Relaxed surfaces of PICd2 (I-42d)

Miller indices refer to the conventional cell with roughly a = 6.4 Å, c = 12.8 Å. A slab's termination, or an adsorbate's site, needn't be the most stable one. Unless it was free, the lattice is the bulk crystal's, which may come from another functional.

A (101) slab (12 Cd, 6 I and 6 P atoms), relaxed in r2SCAN with the first 11 atoms held:
24
Lattice="6.3953 0 0 -3.1976 7.0712 0 0 0 30.2802" pbc="T T F"
P 0 6.992 11.468
Cd -1.599 5.115 11.682
I 0 2.733 12.894
Cd 4.237 0.604 13.607
I 3.198 5.546 14.32
Cd 1.599 3.164 15.532
P 3.198 1.287 15.746
Cd -1.04 6.229 16.459
P 0 4.1 17.172
Cd 4.796 2.223 17.386
I 3.198 6.912 18.598
I 0.207 5.596 7.128
Cd -1.428 3.853 8.496
I 0.053 1.372 8.551
Cd 1.597 6.194 9.713
P 3.126 4.223 10.057
Cd 2.165 2.025 10.698
Cd 1.119 4.767 19.268
I 3.223 2.655 20.069
Cd 1.547 0.351 21.366
P 0.018 5.535 21.377
Cd -0.239 3.307 22.341
Cd 1.692 6.912 22.469
P 0.283 1.18 23.36

A (110) slab (12 Cd, 6 I and 6 P atoms), relaxed in r2SCAN:
24
Lattice="7.7606 0 0 -2.4904 7.3501 0 0 0 26.4762" pbc="T T F"
P 2.78 3.717 7.116
I 7.622 0.006 7.665
Cd 0.702 2.684 7.893
Cd 2.296 5.713 8.411
Cd 3.805 2.346 8.905
I 6.476 3.733 9.794
P 3.817 0.061 9.874
Cd -1.083 6.91 10.236
Cd 2.796 6.943 11.836
I 2.594 3.793 12.034
P 7.695 0.109 12.144
Cd -0.153 2.551 12.528
Cd -1.398 6.227 13.949
P 6.45 3.784 14.332
I 3.839 0.118 14.443
Cd 4.041 3.268 14.64
Cd 0.163 3.235 16.241
P 2.572 3.736 16.602
I 7.721 0.058 16.682
Cd 2.56 6.021 17.571
Cd 3.541 2.038 18.065
Cd -0.543 6.359 18.583
I 6.377 3.681 18.811
P 4.025 0.042 19.36

A (100) slab (16 Cd, 8 I and 8 P atoms), relaxed in r2SCAN with the first 16 atoms held:
32
Lattice="6.3953 0 0 0 12.6137 0 0 0 28.2101" pbc="T T F"
I 3.198 0 11.427
I 0 3.153 11.427
P 3.198 6.307 11.427
P 0 9.46 11.427
Cd 4.796 7.884 12.467
Cd 2.158 4.73 13.026
Cd 1.04 11.037 13.026
Cd 4.796 1.577 13.585
P 0 0 14.625
P 3.198 3.153 14.625
I 0 6.307 14.625
I 3.198 9.46 14.625
Cd 1.599 1.577 15.664
Cd 4.237 4.73 16.224
Cd 5.356 11.037 16.224
Cd 1.599 7.884 16.783
P 3.129 3.327 7.795
P 0.068 12.44 7.795
Cd 4.796 1.577 7.91
Cd 1.599 1.577 8.629
Cd 3.748 4.473 9.826
Cd 5.845 11.294 9.826
Cd 1.599 7.884 10.768
I 3.223 0.032 17.81
I 6.37 3.122 17.81
P 3.295 6.378 17.827
P 6.298 9.389 17.827
Cd 1.447 5.278 18.998
Cd 1.75 10.489 18.998
Cd 4.796 7.884 19.207
I 6.243 6.159 21.077
I 3.35 9.608 21.077

A (102) slab (20 Cd, 10 I and 10 P atoms), relaxed in r2SCAN:
40
Lattice="6.3953 0 0 0 17.964 0 0 0 24.1465" pbc="T T F"
P 3.24 11.42 7.063
P 3.566 6.719 7.304
Cd 2.802 9.057 7.437
I 3.198 15.845 7.48
I 3.129 2.431 7.648
Cd 1.758 5.353 8.118
Cd 1.711 0.084 8.329
Cd 1.524 12.579 8.294
Cd 4.56 11.671 9.145
Cd 4.097 6.992 9.731
I 6.363 9.025 9.693
Cd 5.259 15.658 9.65
P 6.22 13.386 9.834
P 6.252 17.922 9.909
I 6.261 4.466 9.955
Cd 4.632 1.787 10.259
Cd 1.376 0.276 11.889
P 3.069 6.791 11.994
I 3.072 15.675 12.044
Cd 2.273 4.46 12.073
I 3.072 11.208 12.103
Cd 0.886 13.442 12.073
P 3.069 2.129 12.152
Cd 1.376 8.644 12.258
Cd 4.632 7.133 13.888
I 6.261 4.454 14.191
P 6.252 8.961 14.238
P 6.22 13.497 14.313
Cd 4.097 1.927 14.415
Cd 5.259 11.226 14.496
I 6.363 17.859 14.453
Cd 4.56 15.212 15.002
Cd 1.711 8.835 15.818
Cd 1.524 14.304 15.852
Cd 1.758 3.567 16.028
I 3.129 6.489 16.499
I 3.198 11.039 16.667
Cd 2.802 17.827 16.709
P 3.566 2.2 16.843
P 3.24 15.464 17.083
